Relaxed structures from a DFT study of these cases:
- an O vacancy with added NH near the interface of amorphous Al2O3 on amorphous InGaZnO4
- an O vacancy near the interface of amorphous Al2O3 on amorphous InGaZnO4

They can include metastable forms and reference structures, such as a clean host or a free molecule. Learned potentials proposed many of the starting structures, and made any amorphous part.

A periodic cell (Al52Ga20HIn20NO157Zn20, charge +1, net moment 1 μB), relaxed in HSE06:
271
Lattice="11 0 0 0 11 0 0 0 25.6374" pbc="T T T"
O 7.57 9.465 0.22
O 0.258 9.912 0.232
Ga 8.303 3.758 0.294
In 2.586 3.956 0.481
O 5.687 7.201 0.634
Zn 6.921 0.232 0.656
Zn 3.536 0.552 0.664
Ga 5.684 5.316 1.048
In 9.402 9.079 1.033
O 8.982 5.331 1.069
In 10.953 6.138 1.143
In 3.572 7.521 1.059
O 1.39 7.716 1.119
O 5.838 3.232 1.162
O 3.834 5.398 1.293
O 3.06 2.216 1.637
O 9.084 2.686 1.602
Zn 10.993 2.897 1.609
O 3.329 9.83 1.597
O 0.395 0.966 1.722
Zn 1.453 9.65 1.819
O 0.915 4.483 2.188
O 5.82 0.295 2.339
O 9.651 7.547 2.51
O 8.789 10.585 2.456
Ga 5.795 2.121 2.554
O 6.372 5.583 2.837
Zn 8.434 5.822 2.907
Ga 10.354 0.303 3.06
O 4.272 7.719 3.068
Ga 2.838 2.029 3.431
Zn 8.842 2.882 3.496
O 0.396 9.739 3.486
In 4.251 9.895 3.474
O 1.049 6.725 3.72
O 7.147 2.089 3.812
O 4.592 2.684 3.871
Zn 4.971 4.695 3.932
Ga 10.735 7.991 3.941
Ga 1.345 4.884 3.967
In 7.352 10.925 4.092
O 2.906 0.373 4.168
O 9.306 4.567 4.245
Zn 2.864 7.132 4.26
In 5.994 7.346 4.253
O 1.649 3.022 4.369
O 6.001 9.405 4.429
O 10.113 1.474 4.462
O 3.204 5.199 4.569
O 7.88 6.928 4.95
Zn 1.589 10.193 5.027
O 2.946 8.839 5.133
O 8.728 10.079 5.446
Ga 5.723 2.44 5.468
O 6.152 4.253 5.495
Zn 0.143 2.971 5.661
O 10.611 8.137 5.74
O 6.598 0.92 5.934
O 0.856 4.92 5.901
In 8.217 5.042 5.904
O 5.058 6.866 6.108
In 9.766 0.541 6.413
In 2.802 4.059 6.373
In 8.615 8.244 6.502
O 4.179 2.36 6.591
Zn 0.252 6.556 6.703
O 0.794 10.746 6.723
In 3.859 8.305 6.922
O 9.778 2.59 7.043
Zn 2.786 0.962 7.077
O 1.527 2.54 7.182
Zn 5.62 5.409 7.335
O 9.344 6.342 7.33
O 4.16 10.406 7.279
O 1.711 7.702 7.622
In 6.359 10.828 7.63
O 7.419 4.433 7.733
O 7.075 8.842 7.789
Ga 0.826 9.323 7.912
O 3.994 4.519 8.023
O 8.438 0.444 8.085
In 8.09 2.569 8.421
Ga 4.445 2.727 8.554
O 6.114 1.894 8.684
O 10.156 9.088 8.706
In 0.251 3.011 8.78
Zn 8.467 5.587 8.956
O 4.199 8.338 9.013
O 3.357 1.18 9.097
O 5.956 6.13 9.242
Ga 3.896 10.236 9.173
O 1.986 9.79 9.342
O 10.976 1.137 9.635
O 9.412 3.848 9.566
Zn 2.243 7.61 9.582
In 6.298 8.168 9.621
O 5.72 10.377 9.761
In 9.399 10.874 9.84
Zn 1.697 0.538 10.138
O 1.619 3.89 10.054
O 8.321 7.096 10.228
Ga 9.989 7.924 10.203
Ga 4.699 5.318 10.302
O 4.524 3.461 10.36
O 0.476 6.924 10.432
Zn 6.212 1.196 10.561
O 8.181 1.458 10.618
O 3.214 6.424 10.742
Ga 2.896 3.044 11.178
O 9.742 9.42 11.355
In 9.107 3.057 11.551
In 1.191 5.309 11.616
O 2.304 1.404 11.714
O 3.384 9.333 11.877
O 5.432 5.922 11.988
Zn 7.475 6.329 11.964
Ga 4.229 7.507 11.973
O 5.901 8.474 11.963
O 5.297 1.193 12.226
H 9.75 0.428 12.332
O 10.906 3.479 12.31
O 8.117 4.602 12.426
Zn 4.982 10.319 12.43
O 2.82 4.257 12.531
N 10.288 0.951 13.013
Ga 1.179 1.252 13.127
Ga 9.788 8.864 13.144
O 8.279 7.739 13.227
Zn 4.362 4.9 13.43
O 0.551 8.234 13.441
Ga 2.312 9.051 13.38
O 3.289 7.303 13.517
O 0.466 5.554 13.588
Ga 5.952 2.019 13.695
O 7.803 2.17 13.746
Ga 6.675 8.433 13.789
O 5.884 3.826 14.001
O 1.643 10.709 13.972
Al 0.047 3.92 14.087
Al 7.761 4.04 14.069
O 6.234 10.178 14.096
O 1.081 2.519 14.376
Al 0.624 6.903 14.637
O 9.494 9.926 14.6
In 9.261 1.109 14.937
O 9.437 3.731 14.878
O 7.491 5.548 15.059
O 3.139 9.164 15.147
O 5.761 7.581 15.239
Al 3.658 7.452 15.346
O 5.328 1.444 15.383
O 4.154 5.663 15.368
O 10.195 7.203 15.603
O 1.974 6.706 15.696
Al 2.006 10.386 15.736
Al 6.167 10.914 15.699
Al 5.855 5.663 15.843
O 3.096 3.386 15.882
Al 1.44 2.51 16.133
O 0.669 4.25 16.088
Al 2.469 5.021 16.117
Al 8.629 6.478 16.096
Al 9.855 8.947 16.051
O 7.804 0.299 16.264
O 2.264 0.979 16.344
Al 4.617 2.741 16.448
O 8.21 8.245 16.382
O 0.478 9.635 16.397
O 10.56 1.865 16.515
Al 9.856 3.574 16.702
O 5.776 4.077 16.791
O 5.53 9.723 16.814
Al 6.532 8.206 16.948
O 8.947 5.12 17.215
O 8.098 2.776 17.266
O 3.956 7.62 17.311
O 6.694 6.376 17.364
Al 7.308 4.29 17.641
O 2.729 10.123 17.688
Al 7.891 1.133 17.828
O 2.513 5.201 17.88
Al 4.192 9.268 17.863
O 4.307 1.909 17.955
O 1.554 2.575 18.085
Al 0.979 9.559 18.116
Al 2.64 1.034 18.175
Al 2.738 6.854 18.375
O 10.336 3.503 18.525
O 1.38 7.924 18.586
O 10.204 9.078 18.603
O 6.479 0.508 18.673
Al 10.895 1.775 18.653
Al 1.159 4.293 18.679
O 6.736 8.473 18.727
O 0.887 0.197 18.839
O 9.334 0.792 18.77
O 0.124 5.733 18.925
Al 9.464 5.035 19.239
Al 7.211 6.765 19.161
O 7.474 4.722 19.345
O 8.947 6.817 19.339
Al 10.698 7.422 19.304
Al 5.114 1.481 19.5
O 4.549 9.321 19.642
Al 9.481 10.286 19.677
Al 6.376 9.942 19.814
O 3.343 0.851 19.903
O 3.472 6.72 19.975
O 1.888 4.235 20.37
O 5.956 6.368 20.357
O 0.459 1.909 20.454
O 5.986 2.783 20.466
O 7.991 10.158 20.518
Al 0.972 0.193 20.731
Al 6.155 4.605 20.798
Al 4.856 7.745 20.756
O 5.569 0.33 20.903
O 2.048 9.743 20.854
O 9.771 4.696 20.964
O 0.1 7.462 21.029
Al 3.746 10.427 20.968
Al 2.957 5.463 21.089
O 10.439 10.376 21.102
Al 1.302 2.987 21.491
O 6.208 8.765 21.462
O 4.385 4.558 21.653
Al 6.602 1.646 21.823
Al 0.063 5.767 21.829
Al 1.654 8.166 21.784
O 3.618 8.269 22.002
Al 7.592 9.609 22.147
O 1.833 6.284 22.17
O 8.259 2.338 22.253
O 7.184 4.846 22.31
Al 8.865 4.188 22.402
O 0.995 0.468 22.541
O 2.693 2.444 22.509
O 0.454 3.979 22.643
O 3.858 10.925 22.767
Al 4.148 3.346 22.918
Al 10.604 10.239 22.882
O 7.001 0.101 23.016
O 9.06 9.071 22.997
O 5.605 2.366 23.133
O 9.792 5.926 23.106
Al 2.463 0.845 23.31
O 0.763 8.859 23.28
O 5.035 6.47 23.586
Al 4.149 7.934 23.63
Al 6.576 5.766 23.703
Al 5.351 10.85 23.729
Al 9.285 7.455 23.76
Al 8.694 1.715 23.868
O 9.989 0.529 24.185
O 9.312 3.536 24.2
O 7.584 7.165 24.185
O 5.367 9.143 24.238
Al 0.097 3.932 24.328
O 4.067 3.476 24.68
O 2.833 8.062 24.764
O 2.133 0.528 24.966
Al 5.715 2.641 25.021
Al 1.042 8.399 25.01
O 6.693 4.622 25.098
O 5.194 0.81 25.23
O 7.5 1.959 25.179
O 1.003 5.128 25.223
O 10.271 7.661 25.225
Al 6.554 8.222 25.178
O 0.574 2.57 25.331
Al 0.428 0.744 25.49

A periodic cell (Al52Ga20HIn20NO157Zn20), relaxed in HSE06:
271
Lattice="11 0 0 0 11 0 0 0 25.6374" pbc="T T T"
O 7.573 9.459 0.214
O 0.264 9.9 0.216
Ga 8.306 3.75 0.291
In 2.583 3.948 0.475
Zn 6.916 0.225 0.648
O 5.697 7.19 0.639
Zn 3.541 0.549 0.664
In 9.405 9.068 1.033
Ga 5.683 5.305 1.058
O 8.975 5.324 1.075
In 10.949 6.128 1.146
In 3.574 7.514 1.057
O 1.387 7.704 1.111
O 5.828 3.221 1.163
O 3.831 5.394 1.276
O 3.05 2.212 1.633
O 9.085 2.681 1.601
Zn 10.995 2.881 1.604
O 3.336 9.813 1.58
O 0.389 0.949 1.709
Zn 1.457 9.642 1.81
O 0.913 4.471 2.183
O 5.815 0.286 2.323
O 9.648 7.533 2.513
O 8.798 10.565 2.457
Ga 5.81 2.109 2.558
O 6.371 5.564 2.849
Zn 8.435 5.8 2.925
Ga 10.363 0.287 3.061
O 4.278 7.701 3.065
Ga 2.839 2.023 3.431
Zn 8.853 2.864 3.504
O 0.405 9.722 3.48
In 4.26 9.878 3.461
O 1.057 6.716 3.704
O 7.166 2.058 3.805
O 4.598 2.664 3.871
Ga 10.739 7.977 3.941
Zn 4.991 4.671 3.968
Ga 1.35 4.874 3.962
O 2.898 0.35 4.126
In 7.363 10.905 4.099
O 9.301 4.552 4.258
Zn 2.872 7.118 4.261
In 5.997 7.323 4.272
O 1.644 3.011 4.37
O 6.016 9.378 4.398
O 10.121 1.457 4.457
O 3.211 5.184 4.56
O 7.876 6.897 4.991
Zn 1.599 10.181 5.028
O 2.958 8.829 5.125
Ga 5.692 2.405 5.495
O 6.164 4.206 5.52
O 8.736 10.069 5.463
Zn 0.126 2.979 5.672
O 10.607 8.121 5.734
O 6.538 0.861 5.907
O 0.858 4.926 5.887
In 8.234 5.005 5.945
O 5.051 6.852 6.122
In 9.762 0.549 6.43
In 2.786 4.048 6.373
In 8.623 8.231 6.531
O 4.131 2.334 6.582
Zn 0.268 6.559 6.715
O 0.805 10.743 6.721
In 3.855 8.305 6.93
O 9.725 2.605 7.012
Zn 2.734 0.956 7.114
O 1.488 2.546 7.185
O 4.135 10.405 7.29
Zn 5.63 5.412 7.381
O 9.376 6.324 7.355
O 1.713 7.719 7.623
In 6.354 10.825 7.649
O 7.425 4.444 7.78
O 7.068 8.828 7.812
Ga 0.82 9.337 7.936
O 3.99 4.509 7.997
O 8.43 0.428 8.08
In 8.087 2.559 8.481
Ga 4.421 2.732 8.55
O 6.084 1.89 8.637
O 10.141 9.088 8.702
In 0.255 3.022 8.819
Zn 8.556 5.528 9.001
O 4.192 8.345 9.021
O 3.334 1.187 9.118
Ga 3.884 10.244 9.183
O 5.922 6.131 9.276
O 1.978 9.797 9.365
O 10.971 1.098 9.566
O 9.435 3.79 9.609
Zn 2.263 7.631 9.59
In 6.291 8.156 9.647
O 5.699 10.39 9.771
In 9.367 10.885 9.877
O 1.687 3.907 10.004
Zn 1.673 0.534 10.185
O 8.343 7.055 10.241
Ga 9.99 7.922 10.2
O 4.54 3.45 10.36
Ga 4.71 5.307 10.372
O 0.506 6.969 10.433
O 8.105 1.46 10.543
Zn 6.153 1.236 10.551
O 3.229 6.449 10.769
Ga 2.889 3.036 11.171
O 9.735 9.403 11.362
In 1.249 5.369 11.611
O 2.229 1.437 11.748
In 9.209 2.843 11.682
O 3.391 9.363 11.887
O 5.454 5.942 12.028
Zn 7.534 6.227 11.969
Ga 4.237 7.53 12
O 5.903 8.497 11.954
O 5.288 1.22 12.248
O 10.929 3.8 12.183
O 8.103 4.468 12.403
Zn 5.003 10.339 12.439
H 9.873 0.287 12.464
O 2.871 4.279 12.49
N 10.156 1.184 12.836
Ga 1.028 1.291 13.133
O 8.288 7.696 13.22
Ga 9.791 8.837 13.151
Ga 2.303 9.104 13.376
Zn 4.349 4.921 13.457
O 3.291 7.34 13.54
O 0.564 8.249 13.46
Ga 5.921 2.053 13.725
O 0.684 5.591 13.715
Ga 6.691 8.42 13.773
O 7.751 2.191 13.906
Al 0.025 4.005 13.939
O 5.857 3.858 14.038
O 1.584 10.755 13.963
Al 7.764 4.038 14.085
O 6.26 10.17 14.086
O 1.042 2.636 14.358
O 9.485 9.895 14.6
Al 0.68 6.967 14.71
In 9.307 1.067 14.849
O 9.495 3.862 14.852
O 7.483 5.558 15.056
O 3.129 9.215 15.139
O 5.754 7.593 15.227
O 5.304 1.431 15.396
O 4.144 5.692 15.381
Al 3.677 7.499 15.359
O 10.209 7.22 15.625
Al 1.978 10.428 15.71
Al 6.199 10.922 15.684
Al 5.847 5.653 15.839
O 2.005 6.775 15.805
O 3.085 3.405 15.879
Al 1.409 2.541 16.129
Al 8.644 6.472 16.079
Al 9.835 8.959 16.079
Al 2.494 5.054 16.15
O 7.839 0.282 16.251
O 2.244 1.01 16.331
Al 4.601 2.742 16.444
O 0.713 4.272 16.383
O 8.195 8.225 16.38
O 0.473 9.654 16.39
O 10.548 1.883 16.453
Al 9.861 3.581 16.69
O 5.763 4.073 16.796
O 5.545 9.744 16.804
Al 6.512 8.2 16.941
O 8.091 2.783 17.241
O 8.93 5.125 17.217
O 3.993 7.67 17.316
O 6.661 6.374 17.369
Al 7.298 4.288 17.638
O 2.73 10.157 17.69
Al 7.909 1.138 17.796
O 2.601 5.222 17.913
Al 4.205 9.319 17.858
O 4.298 1.913 17.954
O 1.542 2.544 18.12
Al 0.982 9.57 18.104
Al 2.634 1.047 18.172
Al 2.759 6.891 18.356
O 10.296 3.486 18.538
Al 1.132 4.32 18.522
O 1.385 7.943 18.584
O 10.189 9.076 18.565
O 6.492 0.524 18.663
Al 10.896 1.788 18.701
O 6.735 8.481 18.723
O 9.337 0.797 18.765
O 0.869 0.185 18.86
O 0.102 5.748 18.857
Al 9.461 5.036 19.222
Al 7.204 6.768 19.151
O 7.461 4.725 19.342
O 8.937 6.82 19.345
Al 10.693 7.421 19.278
Al 5.118 1.49 19.49
O 4.557 9.346 19.639
Al 9.489 10.286 19.661
Al 6.386 9.956 19.8
O 3.346 0.86 19.905
O 3.472 6.76 19.971
O 1.841 4.267 20.316
O 5.955 6.379 20.359
O 0.442 1.89 20.489
O 5.983 2.792 20.461
O 8 10.161 20.51
Al 0.971 0.178 20.742
Al 4.858 7.759 20.75
Al 6.15 4.614 20.787
O 5.581 0.342 20.896
O 2.06 9.739 20.857
O 9.772 4.702 20.951
Al 2.941 5.465 21.034
O 0.111 7.452 21.002
Al 3.751 10.44 20.963
O 10.441 10.35 21.096
Al 1.303 3.021 21.448
O 6.21 8.777 21.461
O 4.367 4.561 21.626
Al 6.599 1.657 21.816
Al 0.071 5.763 21.809
Al 1.664 8.154 21.768
O 3.628 8.273 22.007
Al 7.596 9.615 22.137
O 8.259 2.341 22.245
O 1.843 6.28 22.154
O 7.182 4.846 22.305
Al 8.867 4.194 22.388
O 2.681 2.448 22.485
O 0.998 0.429 22.555
O 0.457 3.984 22.631
O 3.864 10.936 22.761
Al 4.137 3.353 22.899
Al 10.604 10.218 22.879
O 7.003 0.104 23.014
O 9.056 9.065 22.995
O 5.603 2.383 23.124
O 9.796 5.926 23.091
Al 2.463 0.853 23.302
O 0.754 8.825 23.271
O 5.037 6.458 23.597
Al 4.151 7.923 23.629
Al 6.578 5.756 23.705
Al 5.353 10.841 23.724
Al 9.286 7.449 23.755
Al 8.691 1.712 23.859
O 9.983 0.521 24.178
O 9.312 3.536 24.191
O 7.587 7.153 24.186
O 5.367 9.135 24.24
Al 0.098 3.927 24.315
O 4.056 3.47 24.667
O 2.833 8.051 24.76
O 2.141 0.536 24.962
Al 5.711 2.643 25.012
Al 1.042 8.381 25.003
O 6.689 4.609 25.097
O 5.195 0.81 25.219
O 7.499 1.959 25.172
O 0.996 5.122 25.219
O 10.264 7.65 25.225
Al 6.556 8.211 25.178
O 0.568 2.563 25.319
Al 0.429 0.735 25.477
